Relaxed structures: R-3m CsICl2(01-12) on Amm2 BaTiO3(010)

2 cells of CsICl2(01-12) on 3 of BaTiO3(010), with [01-1-1] along [001]; the film is strained by +4.4% and −4.5% in the plane and +0.6% along its normal. The learned potential PET-MAD placed the film on the substrate, for up to three pairs of terminations. DFT then relaxed up to 6 Å on each side of the interface, with the rest of the substrate held and the rest of the film rigid, and the same atoms of each slab alone.

The interface (21 Ba, 20 Cl, 10 Cs, 10 I, 63 O and 21 Ti atoms), relaxed in r2SCAN+rVV10:
145
Lattice="0 5.6833 0 -11.9147 0 0 0 0 53.76" pbc="T T F"
O -9.931 1.417 6.55
O -5.96 1.417 6.55
O -1.988 1.417 6.55
Ba -11.912 0.006 7.609
Ba -7.94 0.006 7.609
Ba -3.968 0.006 7.609
O -7.948 3.015 7.707
O -3.977 3.015 7.707
O -0.005 3.015 7.707
Ti -9.919 2.628 7.792
Ti -5.948 2.628 7.792
Ti -1.976 2.628 7.792
O -9.932 4.432 9.093
O -5.961 4.432 9.093
O -1.989 4.432 9.093
O -9.928 1.513 9.212
O -5.957 1.513 9.212
O -1.985 1.513 9.212
O -7.946 0.065 10.542
O -3.975 0.065 10.542
O -0.003 0.065 10.542
Ti -9.923 5.599 10.539
Ti -5.951 5.599 10.539
Ti -1.98 5.599 10.539
Ba -11.912 2.854 10.592
Ba -7.94 2.854 10.592
Ba -3.969 2.854 10.592
O -9.929 1.513 12.002
O -5.957 1.513 12.002
O -1.986 1.513 12.002
O -9.929 4.354 11.956
O -5.957 4.354 11.956
O -1.986 4.354 11.956
Ba -7.943 0.007 13.396
Ba -3.972 0.007 13.396
Ba 0 0.007 13.396
Ti -9.929 2.783 13.396
Ti -5.957 2.783 13.396
Ti -1.986 2.783 13.396
O -7.943 2.919 13.396
O -3.972 2.919 13.396
O 0 2.919 13.396
O -9.929 1.513 14.79
O -5.957 1.513 14.79
O -1.986 1.513 14.79
O -9.929 4.354 14.836
O -5.957 4.354 14.836
O -1.986 4.354 14.836
O -7.943 0.078 16.23
O -3.972 0.078 16.23
O 0 0.078 16.23
Ba -7.943 2.849 16.23
Ba -3.972 2.849 16.23
Ba 0 2.849 16.23
Ti -9.929 5.625 16.23
Ti -5.957 5.625 16.23
Ti -1.986 5.625 16.23
O -9.929 4.354 17.624
O -5.957 4.354 17.624
O -1.986 4.354 17.624
O -9.929 1.513 17.671
O -5.957 1.513 17.671
O -1.986 1.513 17.671
Ba -7.943 0.007 19.065
Ba -3.972 0.007 19.065
Ba 0 0.007 19.065
Ti -9.929 2.783 19.065
Ti -5.957 2.783 19.065
Ti -1.986 2.783 19.065
O -7.943 2.919 19.065
O -3.972 2.919 19.065
O 0 2.919 19.065
O -5.958 1.52 20.435
O -1.972 1.517 20.431
O -9.923 1.518 20.471
O -5.962 4.346 20.515
O -9.926 4.356 20.535
O -1.965 4.352 20.532
O -11.856 0.095 21.937
O -7.933 0.073 21.921
O -3.943 0.069 21.896
Ba -7.943 2.854 21.897
Ba -3.988 2.864 21.872
Ba -0.025 2.866 21.881
Ti -9.97 5.627 21.903
Ti -6.006 5.598 21.923
Ti -2.05 5.629 21.926
O -5.94 1.49 23.24
O -2.017 1.556 23.218
O -5.934 4.422 23.336
O -9.89 1.5 23.379
O -9.908 4.364 23.365
O -1.959 4.46 23.367
Ti -5.973 2.599 24.679
Ti -2.045 2.669 24.689
Ti -9.995 2.82 24.661
O -11.89 2.925 24.653
O -7.835 3.014 24.706
O -3.985 2.992 24.701
Ba -7.966 0.029 24.809
Ba -3.97 0.008 24.805
Ba -0.019 0.064 24.811
O -5.925 1.375 25.948
O -1.977 1.407 25.862
O -9.78 1.577 26.085
Cl -10.053 4.353 26.65
Cl -2.192 4.295 27.092
I -9.152 1.55 28.021
I -2.587 2.407 28.854
Cs -5.824 5.556 29.044
Cs -11.706 5.204 29.473
Cl -8.63 0.739 30.678
Cl -2.845 0.652 30.663
Cl -11.685 2.591 31.473
Cl -5.672 2.65 31.467
I -11.662 0.682 33.138
I -5.705 0.682 33.138
Cs -8.684 3.525 33.138
Cs -2.727 3.525 33.138
Cl -11.673 4.41 34.79
Cl -5.715 4.41 34.79
Cl -8.675 0.691 35.554
Cl -2.717 0.691 35.554
Cs -11.663 1.571 37.212
Cs -5.706 1.571 37.212
I -8.684 4.411 37.212
I -2.726 4.411 37.212
Cl -8.694 2.456 38.864
Cl -2.737 2.456 38.864
Cl -11.654 4.42 39.628
Cl -5.696 4.42 39.628
I -11.662 2.458 41.285
I -5.705 2.458 41.285
Cs -8.684 5.3 41.285
Cs -2.727 5.3 41.285
Cl -11.664 0.519 42.962
Cl -5.707 0.519 42.962
Cl -8.686 2.495 43.771
Cl -2.729 2.495 43.771
Cs -11.666 3.41 45.316
Cs -5.709 3.41 45.316
I -8.694 0.559 45.514
I -2.737 0.559 45.514
Cl -8.686 4.324 47.156
Cl -2.729 4.324 47.156

The strained slab of R-3m CsICl2(01-12) alone (20 Cl, 10 Cs and 10 I atoms), relaxed in r2SCAN+rVV10:
40
Lattice="0 5.6833 0 -11.9147 0 0 0 0 33.6" pbc="T T F"
Cl -8.68 4.413 6.901
Cl -2.724 4.413 6.9
I -8.681 2.499 8.529
I -2.724 2.5 8.529
Cs -11.66 5.338 8.722
Cs -5.701 5.339 8.722
Cl -8.681 0.554 10.281
Cl -2.724 0.556 10.281
Cl -11.659 2.567 11.05
Cl -5.702 2.568 11.051
I -11.662 0.629 12.726
I -5.704 0.629 12.726
Cs -8.683 3.472 12.726
Cs -2.726 3.472 12.726
Cl -11.672 4.357 14.378
Cl -5.715 4.357 14.378
Cl -8.674 0.638 15.142
Cl -2.716 0.638 15.142
Cs -11.662 1.518 16.799
Cs -5.705 1.518 16.799
I -8.683 4.359 16.799
I -2.726 4.359 16.799
Cl -8.693 2.403 18.451
Cl -2.736 2.403 18.451
Cl -11.653 4.368 19.215
Cl -5.695 4.368 19.215
I -11.662 2.405 20.873
I -5.704 2.405 20.873
Cs -8.683 5.248 20.873
Cs -2.726 5.248 20.873
Cl -11.664 0.466 22.55
Cl -5.706 0.466 22.55
Cl -8.685 2.442 23.359
Cl -2.728 2.442 23.359
Cs -11.665 3.357 24.904
Cs -5.708 3.357 24.904
I -8.693 0.506 25.102
I -2.736 0.506 25.102
Cl -8.685 4.271 26.743
Cl -2.728 4.271 26.743
